Relaxed structures from a DFT study of the etch step (*O)2(*S)SiF + CH3F(g) → (*O)(*S)SiF2 + *OCH3 (CH3F breaking the Si-O back bond; S in place of one of the site's O neighbours) on α-cristobalite SiO2(101) with 4.9 single silanols per nm²

They can include metastable forms and reference structures, such as a clean host or a free molecule. Learned potentials proposed many of the starting structures, and made any amorphous part.

A slab (CF2H18O62SSi32), relaxed in r2SCAN+rVV10 with the first 40 atoms held:
116
Lattice="12.8567 0 0 -2.0524 12.6918 0 0 0 25" pbc="T T F"
H 7.08 2.814 6
H 3.353 5.987 6
H -0.375 9.16 6
H 8.755 12.333 6
H 1.73 0.184 6.474
H 10.859 3.357 6.474
H 7.132 6.53 6.474
H 3.405 9.703 6.474
O 5.86 1.102 7.332
O 2.133 4.275 7.332
O 11.262 7.448 7.332
O 7.535 10.621 7.332
Si 6.589 2.542 7.355
Si 2.862 5.715 7.355
Si -0.866 8.888 7.355
Si 8.264 12.061 7.355
Si 2.254 0.295 7.843
O 9.267 0.518 7.774
Si 11.383 3.467 7.843
O 5.539 3.691 7.774
Si 7.656 6.64 7.843
O 1.812 6.864 7.774
Si 3.929 9.813 7.843
O 10.941 10.037 7.774
O 0 2.816 7.898
O 9.129 5.989 7.898
O 5.402 9.162 7.898
O 1.675 12.335 7.898
Si 5.232 0.017 8.345
O 2.383 1.84 8.29
Si 1.505 3.19 8.345
O 11.512 5.013 8.29
Si 10.634 6.363 8.345
O 7.785 8.186 8.29
Si 6.907 9.536 8.345
O 4.058 11.358 8.29
O 7.806 2.577 8.414
O 4.078 5.75 8.414
O 0.351 8.923 8.414
O 9.481 12.096 8.414
Si 9.1 1.714 8.86
O 10.407 2.667 8.865
Si 5.378 4.891 8.851
O 6.678 5.85 8.861
Si 1.65 8.062 8.851
O 2.951 9.022 8.864
Si 10.778 11.237 8.852
O -0.775 12.192 8.863
O 5.216 0.643 9.834
O 1.568 3.895 9.792
O 10.685 7.043 9.805
O 6.909 10.173 9.829
O 5.213 4.291 10.342
O 1.46 7.463 10.338
O 10.565 10.667 10.347
O 8.903 1.146 10.378
O 0.266 2.176 11.203
Si 0.943 3.642 11.248
O 9.163 5.458 11.197
Si 10.007 6.834 11.245
Si 4.513 0.408 11.265
O 5.477 8.529 11.296
Si 6.262 9.941 11.285
O 1.662 11.693 11.251
O 3.548 1.65 11.622
O -0.136 4.793 11.593
O 9.029 8.067 11.584
O 5.248 11.166 11.611
Si 9.54 1.459 11.839
Si 5.732 4.512 11.862
Si 1.956 7.681 11.866
Si 11.076 10.866 11.871
O 11.016 0.827 11.958
O 9.684 3.052 12.075
O 7.214 3.91 12.087
O 3.421 7.052 12.098
O -0.347 10.159 12.076
O 5.826 6.083 12.209
O 2.075 9.256 12.2
O -1.565 12.428 12.222
Si 12.555 1.139 12.31
Si 8.747 4.352 12.307
O 5.665 0.372 12.405
O 2.109 3.722 12.364
O 11.165 6.792 12.374
Si 4.96 7.436 12.388
O 7.423 9.984 12.404
Si 1.18 10.592 12.352
Si -0.374 5.926 12.731
Si 3.382 2.804 12.758
O 4.713 3.716 12.835
O 0.9 6.916 12.829
Si 8.757 9.146 12.761
Si 4.891 12.178 12.812
O 10.003 10.172 12.862
S 8.497 0.682 13.528
O -0.13 1.808 13.786
O 8.983 4.969 13.795
O 1.308 11.209 13.848
O 5.109 8.023 13.888
H 9.896 4.946 14.116
O -0.742 5.204 14.147
F 4.427 11.311 14.068
H 0.766 1.769 14.152
O 2.974 2.166 14.192
H 5.999 8.192 14.217
O 8.431 8.394 14.164
H 2.2 11.392 14.161
H -0.34 4.346 14.32
H 8.803 7.518 14.307
H 3.601 1.577 14.636
F 4.853 0.537 15.443
H 1.592 12.07 16.586
C 2.595 12.49 16.625
H 3.347 11.704 16.651
H 4.76 0.478 17.466

A slab (CF2H18O62SSi32), relaxed in r2SCAN+rVV10 with the first 40 atoms held:
116
Lattice="12.8567 0 0 -2.0524 12.6918 0 0 0 25" pbc="T T F"
H 7.08 2.814 6
H 3.353 5.987 6
H -0.375 9.16 6
H 8.755 12.333 6
H 1.73 0.184 6.474
H 10.859 3.357 6.474
H 7.132 6.53 6.474
H 3.405 9.703 6.474
O 5.86 1.102 7.332
O 2.133 4.275 7.332
O 11.262 7.448 7.332
O 7.535 10.621 7.332
Si 6.589 2.542 7.355
Si 2.862 5.715 7.355
Si -0.866 8.888 7.355
Si 8.264 12.061 7.355
Si 2.254 0.295 7.843
O 9.267 0.518 7.774
Si 11.383 3.467 7.843
O 5.539 3.691 7.774
Si 7.656 6.64 7.843
O 1.812 6.864 7.774
Si 3.929 9.813 7.843
O 10.941 10.037 7.774
O 0 2.816 7.898
O 9.129 5.989 7.898
O 5.402 9.162 7.898
O 1.675 12.335 7.898
Si 5.232 0.017 8.345
O 2.383 1.84 8.29
Si 1.505 3.19 8.345
O 11.512 5.013 8.29
Si 10.634 6.363 8.345
O 7.785 8.186 8.29
Si 6.907 9.536 8.345
O 4.058 11.358 8.29
O 7.806 2.577 8.414
O 4.078 5.75 8.414
O 0.351 8.923 8.414
O 9.481 12.096 8.414
Si 9.1 1.715 8.858
O 10.407 2.666 8.866
Si 5.377 4.89 8.852
O 6.678 5.849 8.862
Si 1.649 8.063 8.852
O 2.952 9.021 8.864
Si 10.779 11.238 8.851
O -0.775 12.192 8.864
O 5.235 0.643 9.831
O 1.57 3.889 9.796
O 10.685 7.039 9.807
O 6.906 10.168 9.832
O 5.206 4.288 10.341
O 1.457 7.485 10.348
O 8.891 1.144 10.373
O 10.568 10.674 10.351
O 0.27 2.168 11.208
O 9.166 5.446 11.196
Si 10.011 6.822 11.248
O 1.681 11.676 11.229
Si 4.53 0.393 11.255
Si 0.951 3.633 11.256
O 5.496 8.513 11.308
Si 6.268 9.932 11.292
O 3.546 1.624 11.596
O -0.125 4.784 11.607
O 9.032 8.054 11.59
O 5.247 11.148 11.628
Si 9.533 1.449 11.833
O 11.01 0.812 11.927
Si 5.728 4.49 11.863
Si 1.957 7.681 11.877
Si 11.083 10.87 11.873
O 9.687 3.041 12.072
O 7.214 3.893 12.071
O 3.423 7.052 12.09
O -0.331 10.177 12.07
O 5.819 6.059 12.223
O -1.567 12.43 12.242
Si 12.54 1.136 12.309
Si 8.745 4.338 12.303
O 2.078 9.25 12.253
O 5.677 0.377 12.398
O 2.119 3.703 12.372
O 11.17 6.783 12.375
Si 4.964 7.42 12.392
O 7.438 9.982 12.403
Si 1.198 10.6 12.351
Si 3.386 2.765 12.741
Si -0.37 5.918 12.742
O 4.713 3.68 12.831
O 0.905 6.908 12.836
Si 8.768 9.14 12.761
Si 4.894 12.173 12.821
O 10.019 10.16 12.864
S 8.506 0.676 13.528
O -0.186 1.81 13.786
O 8.966 4.956 13.792
O 1.365 11.281 13.82
O 5.111 8.002 13.894
H 9.867 4.908 14.139
F 4.418 11.323 14.079
H 0.692 1.756 14.188
O 2.987 2.067 14.157
O -0.741 5.209 14.16
H 6.004 8.085 14.248
O 8.44 8.399 14.171
H 8.838 7.537 14.335
H 2.149 11.027 14.317
H 3.411 1.232 14.379
H -0.331 4.359 14.355
H 7.911 11.111 15.227
H 6.425 10.126 15.352
C 7.142 10.734 15.904
F 6.466 11.815 16.457
H 7.595 10.154 16.707

A slab (CF2H18O62SSi32), relaxed in r2SCAN+rVV10 with the first 40 atoms held:
116
Lattice="12.8567 0 0 -2.0524 12.6918 0 0 0 25" pbc="T T F"
H 7.08 2.814 6
H 3.353 5.987 6
H -0.375 9.16 6
H 8.755 12.333 6
H 1.73 0.184 6.474
H 10.859 3.357 6.474
H 7.132 6.53 6.474
H 3.405 9.703 6.474
O 5.86 1.102 7.332
O 2.133 4.275 7.332
O 11.262 7.448 7.332
O 7.535 10.621 7.332
Si 6.589 2.542 7.355
Si 2.862 5.715 7.355
Si -0.866 8.888 7.355
Si 8.264 12.061 7.355
Si 2.254 0.295 7.843
O 9.267 0.518 7.774
Si 11.383 3.467 7.843
O 5.539 3.691 7.774
Si 7.656 6.64 7.843
O 1.812 6.864 7.774
Si 3.929 9.813 7.843
O 10.941 10.037 7.774
O 0 2.816 7.898
O 9.129 5.989 7.898
O 5.402 9.162 7.898
O 1.675 12.335 7.898
Si 5.232 0.017 8.345
O 2.383 1.84 8.29
Si 1.505 3.19 8.345
O 11.512 5.013 8.29
Si 10.634 6.363 8.345
O 7.785 8.186 8.29
Si 6.907 9.536 8.345
O 4.058 11.358 8.29
O 7.806 2.577 8.414
O 4.078 5.75 8.414
O 0.351 8.923 8.414
O 9.481 12.096 8.414
Si 1.646 8.063 8.849
Si 9.099 1.714 8.861
O 10.407 2.665 8.865
Si 5.376 4.891 8.852
O 6.678 5.848 8.863
O 2.953 9.017 8.866
Si 10.781 11.239 8.85
O -0.774 12.194 8.862
O 5.243 0.645 9.829
O 1.586 3.893 9.792
O 10.683 7.037 9.807
O 6.91 10.143 9.844
O 5.194 4.304 10.348
O 1.418 7.481 10.337
O 10.584 10.676 10.349
O 8.892 1.148 10.378
O 0.281 2.155 11.174
Si 0.963 3.616 11.245
O 9.179 5.434 11.2
O 1.742 11.628 11.22
Si 4.557 0.363 11.256
Si 10.024 6.811 11.256
O 5.507 8.49 11.336
Si 6.302 9.901 11.319
O 3.546 1.569 11.61
O -0.117 4.757 11.603
O 9.047 8.038 11.614
O 5.278 11.116 11.657
Si 9.54 1.442 11.839
O 11.021 0.812 11.915
Si 5.718 4.469 11.871
Si 1.945 7.644 11.857
Si -1.747 10.88 11.867
O 7.21 3.882 12.049
O 3.411 6.985 11.999
O 9.684 3.034 12.095
O -0.306 10.181 12.061
O -1.54 12.441 12.234
Si 12.552 1.137 12.288
Si 8.738 4.332 12.303
O 5.788 6.025 12.302
O 2.09 9.204 12.261
Si 1.23 10.57 12.347
O 5.712 0.364 12.39
O 2.131 3.669 12.364
O 11.194 6.758 12.368
Si 4.929 7.393 12.376
O 7.471 9.933 12.425
Si 3.386 2.721 12.742
Si -0.361 5.881 12.746
O 4.718 3.631 12.831
O 0.92 6.867 12.84
Si 8.827 9.129 12.795
Si 4.918 12.153 12.835
O 10.043 10.191 12.858
S 8.532 0.652 13.54
O -0.174 1.838 13.755
O 8.902 4.959 13.794
O 5.067 8.075 13.841
O 1.4 11.256 13.814
H 9.8 5.003 14.149
F 4.409 11.32 14.093
H 0.699 1.774 14.166
O 2.982 2.037 14.164
O -0.719 5.155 14.156
O 8.726 8.421 14.244
H -0.417 4.247 14.271
H 8.445 7.502 14.279
H 2.229 11.073 14.271
H 3.377 1.184 14.374
H 4.853 7.559 14.621
H 6.501 9.976 15.182
H 7.923 11.055 15.259
C 7.127 10.582 15.836
F 6.343 11.579 16.41
H 7.555 9.971 16.631

A slab (CF2H18O62SSi32), relaxed in r2SCAN+rVV10 with the first 40 atoms held:
116
Lattice="12.8567 0 0 -2.0524 12.6918 0 0 0 25" pbc="T T F"
H 7.08 2.814 6
H 3.353 5.987 6
H -0.375 9.16 6
H 8.755 12.333 6
H 1.73 0.184 6.474
H 10.859 3.357 6.474
H 7.132 6.53 6.474
H 3.405 9.703 6.474
O 5.86 1.102 7.332
O 2.133 4.275 7.332
O 11.262 7.448 7.332
O 7.535 10.621 7.332
Si 6.589 2.542 7.355
Si 2.862 5.715 7.355
Si -0.866 8.888 7.355
Si 8.264 12.061 7.355
Si 2.254 0.295 7.843
O 9.267 0.518 7.774
Si 11.383 3.467 7.843
O 5.539 3.691 7.774
Si 7.656 6.64 7.843
O 1.812 6.864 7.774
Si 3.929 9.813 7.843
O 10.941 10.037 7.774
O 0 2.816 7.898
O 9.129 5.989 7.898
O 5.402 9.162 7.898
O 1.675 12.335 7.898
Si 5.232 0.017 8.345
O 2.383 1.84 8.29
Si 1.505 3.19 8.345
O 11.512 5.013 8.29
Si 10.634 6.363 8.345
O 7.785 8.186 8.29
Si 6.907 9.536 8.345
O 4.058 11.358 8.29
O 7.806 2.577 8.414
O 4.078 5.75 8.414
O 0.351 8.923 8.414
O 9.481 12.096 8.414
Si 1.646 8.063 8.849
Si 10.781 11.239 8.85
Si 9.099 1.714 8.861
O 10.407 2.665 8.866
Si 5.376 4.891 8.852
O 6.678 5.848 8.863
O 2.953 9.016 8.866
O -0.774 12.194 8.862
O 5.243 0.645 9.829
O 1.585 3.893 9.793
O 10.682 7.037 9.807
O 6.91 10.143 9.844
O 5.193 4.303 10.347
O 1.418 7.48 10.337
O 10.584 10.676 10.349
O 8.892 1.148 10.378
O 0.281 2.155 11.174
Si 0.963 3.617 11.246
O 9.18 5.433 11.201
O 1.743 11.629 11.22
Si 4.557 0.364 11.256
Si 10.025 6.811 11.257
O 5.508 8.489 11.338
Si 6.302 9.901 11.319
O 3.546 1.57 11.611
O -0.117 4.757 11.603
O 9.047 8.039 11.613
O 5.278 11.116 11.656
Si 9.541 1.442 11.839
O 11.022 0.811 11.914
Si 5.719 4.469 11.87
Si 1.946 7.644 11.857
Si -1.746 10.879 11.867
O 7.211 3.881 12.046
O 3.412 6.984 11.999
O 9.685 3.033 12.094
O -0.305 10.181 12.06
O -1.538 12.441 12.232
Si 12.553 1.137 12.288
Si 8.738 4.331 12.303
O 5.789 6.025 12.299
O 2.091 9.204 12.26
Si 1.231 10.569 12.347
O 5.713 0.365 12.389
O 2.131 3.669 12.364
O 11.194 6.759 12.369
Si 4.93 7.392 12.376
O 7.471 9.933 12.425
Si 3.386 2.722 12.742
Si -0.361 5.882 12.746
O 4.719 3.632 12.831
O 0.921 6.867 12.84
Si 8.829 9.13 12.795
Si 4.918 12.153 12.834
O 10.044 10.192 12.858
S 8.534 0.65 13.54
O -0.174 1.836 13.756
O 8.899 4.956 13.795
O 5.067 8.072 13.843
O 1.401 11.253 13.815
F 4.409 11.32 14.092
H 0.699 1.772 14.167
O 2.983 2.039 14.165
H 9.797 5.004 14.151
O -0.718 5.157 14.157
O 8.731 8.423 14.245
H -0.415 4.249 14.273
H 8.432 7.51 14.283
H 2.229 11.069 14.272
H 3.384 1.191 14.38
H 4.833 7.56 14.619
H 6.485 9.96 15.188
H 7.907 11.041 15.258
C 7.114 10.567 15.839
F 6.332 11.563 16.418
H 7.547 9.955 16.632

A slab (CF2H18O62SSi32), relaxed in r2SCAN+rVV10 with the first 40 atoms held:
116
Lattice="12.8567 0 0 -2.0524 12.6918 0 0 0 25" pbc="T T F"
H 7.08 2.814 6
H 3.353 5.987 6
H -0.375 9.16 6
H 8.755 12.333 6
H 1.73 0.184 6.474
H 10.859 3.357 6.474
H 7.132 6.53 6.474
H 3.405 9.703 6.474
O 5.86 1.102 7.332
O 2.133 4.275 7.332
O 11.262 7.448 7.332
O 7.535 10.621 7.332
Si 6.589 2.542 7.355
Si 2.862 5.715 7.355
Si -0.866 8.888 7.355
Si 8.264 12.061 7.355
Si 2.254 0.295 7.843
O 9.267 0.518 7.774
Si 11.383 3.467 7.843
O 5.539 3.691 7.774
Si 7.656 6.64 7.843
O 1.812 6.864 7.774
Si 3.929 9.813 7.843
O 10.941 10.037 7.774
O 0 2.816 7.898
O 9.129 5.989 7.898
O 5.402 9.162 7.898
O 1.675 12.335 7.898
Si 5.232 0.017 8.345
O 2.383 1.84 8.29
Si 1.505 3.19 8.345
O 11.512 5.013 8.29
Si 10.634 6.363 8.345
O 7.785 8.186 8.29
Si 6.907 9.536 8.345
O 4.058 11.358 8.29
O 7.806 2.577 8.414
O 4.078 5.75 8.414
O 0.351 8.923 8.414
O 9.481 12.096 8.414
Si 5.375 4.89 8.841
Si 10.777 11.24 8.846
Si 9.099 1.714 8.861
O 10.407 2.666 8.865
O 6.678 5.844 8.864
Si 1.652 8.063 8.855
O 2.951 9.024 8.865
O -0.769 12.186 8.866
O 5.27 0.632 9.844
O 1.573 3.891 9.794
O 10.699 7.021 9.814
O 6.874 10.167 9.833
O 5.16 4.243 10.301
O 10.538 10.685 10.343
O 8.894 1.155 10.378
O 1.49 7.482 10.356
O 0.258 2.128 11.15
Si 0.917 3.601 11.228
O 9.158 5.428 11.183
Si 4.641 0.49 11.313
Si 10.026 6.791 11.256
Si 6.313 9.85 11.31
O 5.716 8.341 11.373
O 3.465 1.589 11.528
O 1.974 11.698 11.483
O -0.18 4.73 11.569
O 9.064 8.03 11.601
O 5.132 10.881 11.72
Si 9.544 1.439 11.836
Si 5.709 4.383 11.813
Si -1.735 10.869 11.838
O 11.016 0.791 11.921
O 7.207 3.775 11.928
Si 1.983 7.631 11.893
O -0.253 10.239 11.901
O 9.684 3.03 12.088
O 3.482 7.069 12.098
O 5.849 5.919 12.231
Si 12.545 1.124 12.286
Si 8.701 4.304 12.255
O -1.56 12.421 12.254
O 5.757 0.87 12.435
O 2.058 3.667 12.374
O 11.184 6.737 12.387
Si 5.052 7.302 12.425
O 2.012 9.18 12.354
O 7.536 10.015 12.363
Si 1.238 10.592 12.406
Si 3.323 2.715 12.695
Si -0.366 5.845 12.733
O 4.658 3.614 12.767
O 0.943 6.795 12.814
Si 8.828 9.138 12.756
O 10.131 10.101 12.862
C 4.599 10.628 13.026
H 4.136 9.651 13.084
H 3.827 11.355 13.233
S 8.668 0.47 13.51
Si 6.684 1.075 13.729
O -0.164 1.841 13.744
O 8.822 4.93 13.753
H 5.374 10.697 13.791
O 1.262 11.254 13.896
O 5.205 7.771 13.968
H 0.722 1.792 14.131
O 2.95 1.999 14.112
O -0.699 5.117 14.148
H 9.671 4.794 14.192
O 8.477 8.413 14.171
H 3.354 1.153 14.33
F 6.603 2.542 14.29
H -0.381 4.214 14.259
H 8.867 7.549 14.335
H 6.103 7.914 14.291
H 1.058 10.697 14.65
F 6.074 0.218 14.914

A slab (CF2H18O62SSi32), relaxed in r2SCAN+rVV10 with the first 40 atoms held:
116
Lattice="12.8567 0 0 -2.0524 12.6918 0 0 0 22.5" pbc="T T F"
H 7.08 2.814 6
H 3.353 5.987 6
H -0.375 9.16 6
H 8.755 12.333 6
H 1.73 0.184 6.474
H 10.859 3.357 6.474
H 7.132 6.53 6.474
H 3.405 9.703 6.474
O 5.86 1.102 7.332
O 2.133 4.275 7.332
O 11.262 7.448 7.332
O 7.535 10.621 7.332
Si 6.589 2.542 7.355
Si 2.862 5.715 7.355
Si -0.866 8.888 7.355
Si 8.264 12.061 7.355
Si 2.254 0.295 7.843
O 9.267 0.518 7.774
Si 11.383 3.467 7.843
O 5.539 3.691 7.774
Si 7.656 6.64 7.843
O 1.812 6.864 7.774
Si 3.929 9.813 7.843
O 10.941 10.037 7.774
O 0 2.816 7.898
O 9.129 5.989 7.898
O 5.402 9.162 7.898
O 1.675 12.335 7.898
Si 5.232 0.017 8.345
O 2.383 1.84 8.29
Si 1.505 3.19 8.345
O 11.512 5.013 8.29
Si 10.634 6.363 8.345
O 7.785 8.186 8.29
Si 6.907 9.536 8.345
O 4.058 11.358 8.29
O 7.806 2.577 8.414
O 4.078 5.75 8.414
O 0.351 8.923 8.414
O 9.481 12.096 8.414
Si 5.375 4.89 8.841
Si 10.777 11.24 8.846
Si 9.099 1.714 8.861
O 10.407 2.666 8.865
O 6.678 5.844 8.864
Si 1.652 8.063 8.855
O 2.951 9.024 8.865
O -0.769 12.186 8.866
O 5.27 0.632 9.844
O 1.573 3.891 9.794
O 10.699 7.021 9.814
O 6.874 10.167 9.833
O 5.16 4.243 10.301
O 10.538 10.685 10.343
O 8.894 1.155 10.378
O 1.49 7.482 10.356
O 0.258 2.128 11.15
Si 0.917 3.601 11.228
O 9.158 5.428 11.183
Si 4.641 0.49 11.313
Si 10.026 6.791 11.256
Si 6.313 9.85 11.31
O 5.716 8.341 11.373
O 3.465 1.589 11.528
O 1.974 11.698 11.483
O -0.18 4.73 11.569
O 9.064 8.03 11.601
O 5.132 10.881 11.72
Si 9.544 1.439 11.836
Si 5.709 4.383 11.813
Si -1.735 10.869 11.838
O 11.016 0.791 11.921
O 7.207 3.775 11.928
Si 1.983 7.631 11.893
O -0.253 10.239 11.901
O 9.684 3.03 12.088
O 3.482 7.069 12.098
O 5.849 5.919 12.231
Si 12.545 1.124 12.286
Si 8.701 4.304 12.255
O -1.56 12.421 12.254
O 5.757 0.87 12.435
O 2.058 3.667 12.374
O 11.184 6.737 12.387
Si 5.052 7.302 12.425
O 2.012 9.18 12.354
O 7.536 10.015 12.363
Si 1.238 10.591 12.406
Si 3.323 2.715 12.695
Si -0.366 5.845 12.733
O 4.658 3.614 12.767
O 0.943 6.795 12.814
Si 8.828 9.138 12.756
O 10.131 10.101 12.862
C 4.599 10.628 13.026
H 4.136 9.651 13.084
H 3.827 11.355 13.233
S 8.668 0.47 13.51
Si 6.684 1.075 13.729
O -0.164 1.841 13.744
O 8.822 4.929 13.753
H 5.374 10.697 13.791
O 1.262 11.254 13.897
O 5.205 7.771 13.967
H 0.722 1.792 14.131
O 2.95 1.999 14.112
O -0.699 5.117 14.148
H 9.671 4.794 14.192
O 8.477 8.413 14.171
H 3.354 1.153 14.331
F 6.603 2.542 14.29
H -0.381 4.214 14.259
H 8.868 7.549 14.335
H 6.103 7.914 14.291
H 1.058 10.697 14.65
F 6.074 0.218 14.914
